Relaxed structures from a DFT study of the reaction F* + H* → HF(g) (recombinative desorption) at an atom of a step's edge and the lower terrace's nearest (C-F and Si-H) on otherwise H-covered 4H-SiC(0001) with bilayer steps

They can include metastable forms and reference structures, such as a clean host or a free molecule. Learned potentials proposed many of the starting structures, and made any amorphous part.

A slab (C80FH63Si80), relaxed in r2SCAN+rVV10 with the first 96 atoms held:
224
Lattice="12.2996 0 0 0 21.3035 0 0 0 20" pbc="T T F"
H 0 1.775 6
H 3.075 1.775 6
H 6.15 1.775 6
H 9.225 1.775 6
H 1.537 4.438 6
H 4.612 4.438 6
H 7.687 4.438 6
H 10.762 4.438 6
H 0 7.101 6
H 3.075 7.101 6
H 6.15 7.101 6
H 9.225 7.101 6
H 1.537 9.764 6
H 4.612 9.764 6
H 7.687 9.764 6
H 10.762 9.764 6
H 0 12.427 6
H 3.075 12.427 6
H 6.15 12.427 6
H 9.225 12.427 6
H 1.537 15.09 6
H 4.612 15.09 6
H 7.687 15.09 6
H 10.762 15.09 6
H 0 17.753 6
H 3.075 17.753 6
H 6.15 17.753 6
H 9.225 17.753 6
H 1.537 20.416 6
H 4.612 20.416 6
H 7.687 20.416 6
H 10.762 20.416 6
C 0 1.775 7.08
C 3.075 1.775 7.08
C 6.15 1.775 7.08
C 9.225 1.775 7.08
C 1.537 4.438 7.08
C 4.612 4.438 7.08
C 7.687 4.438 7.08
C 10.762 4.438 7.08
C 0 7.101 7.08
C 3.075 7.101 7.08
C 6.15 7.101 7.08
C 9.225 7.101 7.08
C 1.537 9.764 7.08
C 4.612 9.764 7.08
C 7.687 9.764 7.08
C 10.762 9.764 7.08
C 0 12.427 7.08
C 3.075 12.427 7.08
C 6.15 12.427 7.08
C 9.225 12.427 7.08
C 1.537 15.09 7.08
C 4.612 15.09 7.08
C 7.687 15.09 7.08
C 10.762 15.09 7.08
C 0 17.753 7.08
C 3.075 17.753 7.08
C 6.15 17.753 7.08
C 9.225 17.753 7.08
C 1.537 20.416 7.08
C 4.612 20.416 7.08
C 7.687 20.416 7.08
C 10.762 20.416 7.08
Si 0 0 7.707
Si 3.075 0 7.707
Si 6.15 0 7.707
Si 9.225 0 7.707
Si 1.537 2.663 7.707
Si 4.612 2.663 7.707
Si 7.687 2.663 7.707
Si 10.762 2.663 7.707
Si 0 5.326 7.707
Si 3.075 5.326 7.707
Si 6.15 5.326 7.707
Si 9.225 5.326 7.707
Si 1.537 7.989 7.707
Si 4.612 7.989 7.707
Si 7.687 7.989 7.707
Si 10.762 7.989 7.707
Si 0 10.652 7.707
Si 3.075 10.652 7.707
Si 6.15 10.652 7.707
Si 9.225 10.652 7.707
Si 1.537 13.315 7.707
Si 4.612 13.315 7.707
Si 7.687 13.315 7.707
Si 10.762 13.315 7.707
Si 0 15.978 7.707
Si 3.075 15.978 7.707
Si 6.15 15.978 7.707
Si 9.225 15.978 7.707
Si 1.537 18.641 7.707
Si 4.612 18.641 7.707
Si 7.687 18.641 7.707
Si 10.762 18.641 7.707
C 0 0.006 9.546
C 3.075 0.005 9.546
C 6.15 0.005 9.546
C 9.225 0.006 9.546
C 1.537 2.648 9.578
C 4.612 2.648 9.578
C 7.687 2.648 9.578
C 10.762 2.649 9.578
C 0 5.297 9.601
C 3.075 5.295 9.601
C 6.15 5.295 9.601
C 9.225 5.297 9.601
C 1.538 7.968 9.604
C 4.612 7.964 9.608
C 7.687 7.968 9.604
C 10.762 7.968 9.603
C 0.001 10.644 9.61
C 3.074 10.649 9.614
C 6.15 10.649 9.614
C 9.224 10.644 9.61
C 1.534 13.323 9.587
C 4.612 13.322 9.597
C 7.691 13.323 9.587
C 10.762 13.32 9.595
C -0.001 15.996 9.599
C 3.075 15.995 9.6
C 6.15 15.995 9.6
C 9.225 15.996 9.599
C 1.537 18.677 9.649
C 4.612 18.676 9.649
C 7.687 18.677 9.649
C 10.762 18.677 9.649
Si 0 1.755 10.172
Si 3.075 1.754 10.172
Si 6.15 1.754 10.172
Si 9.225 1.755 10.172
Si 1.537 4.398 10.229
Si 4.612 4.398 10.23
Si 7.688 4.398 10.229
Si 10.762 4.399 10.23
Si 0 7.066 10.234
Si 3.072 7.062 10.233
Si 6.153 7.062 10.233
Si 9.225 7.066 10.234
Si 1.539 9.745 10.247
Si 4.612 9.746 10.226
Si 7.686 9.745 10.247
Si 10.762 9.745 10.244
Si 0.001 12.431 10.205
Si 3.069 12.44 10.215
Si 6.156 12.44 10.215
Si 9.223 12.431 10.205
Si 1.536 15.1 10.212
Si 4.612 15.101 10.216
Si 7.688 15.1 10.212
Si 10.762 15.101 10.214
Si 0 17.771 10.244
Si 3.075 17.771 10.245
Si 6.15 17.771 10.245
Si 9.225 17.771 10.244
Si 1.537 20.495 10.256
Si 4.612 20.495 10.256
Si 7.687 20.495 10.256
Si 10.762 20.495 10.256
H 0.004 12.464 11.697
H 3.025 12.502 11.697
H 6.2 12.502 11.697
H 9.22 12.464 11.697
H 1.535 15.089 11.702
H 4.613 15.098 11.705
H 7.689 15.09 11.702
H 10.762 15.093 11.704
H 0 17.736 11.736
H 3.075 17.736 11.736
H 6.15 17.737 11.736
H 9.225 17.737 11.736
C -0.001 1.585 12.048
C 3.075 1.584 12.048
C 6.15 1.584 12.048
C 9.225 1.585 12.048
C 1.536 4.288 12.116
C 4.612 4.288 12.117
C 7.689 4.288 12.116
C 10.762 4.292 12.117
C 0 6.991 12.122
C 3.073 6.977 12.121
C 6.151 6.977 12.121
C 9.225 6.991 12.122
C 1.538 9.634 12.124
C 4.612 9.594 12.12
C 7.686 9.634 12.124
C 10.762 9.635 12.12
Si 1.537 0.516 12.346
Si 4.612 0.516 12.346
Si 7.688 0.516 12.346
Si 10.762 0.515 12.346
H 10.762 10.65 12.543
H 1.553 10.645 12.554
H 7.673 10.645 12.554
Si 3.074 3.358 12.719
Si 6.151 3.358 12.719
Si 9.226 3.359 12.719
Si 12.298 3.359 12.719
Si 1.532 6.076 12.735
Si 4.612 6.075 12.737
Si 7.693 6.076 12.735
Si 10.762 6.084 12.735
F 4.612 10.916 12.718
Si 3.054 8.742 12.76
Si 6.171 8.741 12.76
Si 9.227 8.769 12.753
Si 12.298 8.769 12.752
H 1.537 21.199 13.697
H 4.612 21.199 13.698
H 7.687 21.2 13.698
H 10.763 21.198 13.697
H -0.001 3.348 14.209
H 3.074 3.349 14.209
H 6.151 3.349 14.209
H 9.225 3.348 14.209
H 1.535 6.087 14.226
H 4.613 6.089 14.227
H 7.689 6.087 14.226
H 10.762 6.091 14.226
H 3.084 8.775 14.248
H 6.14 8.775 14.247
H 9.227 8.769 14.243
H 12.297 8.769 14.243
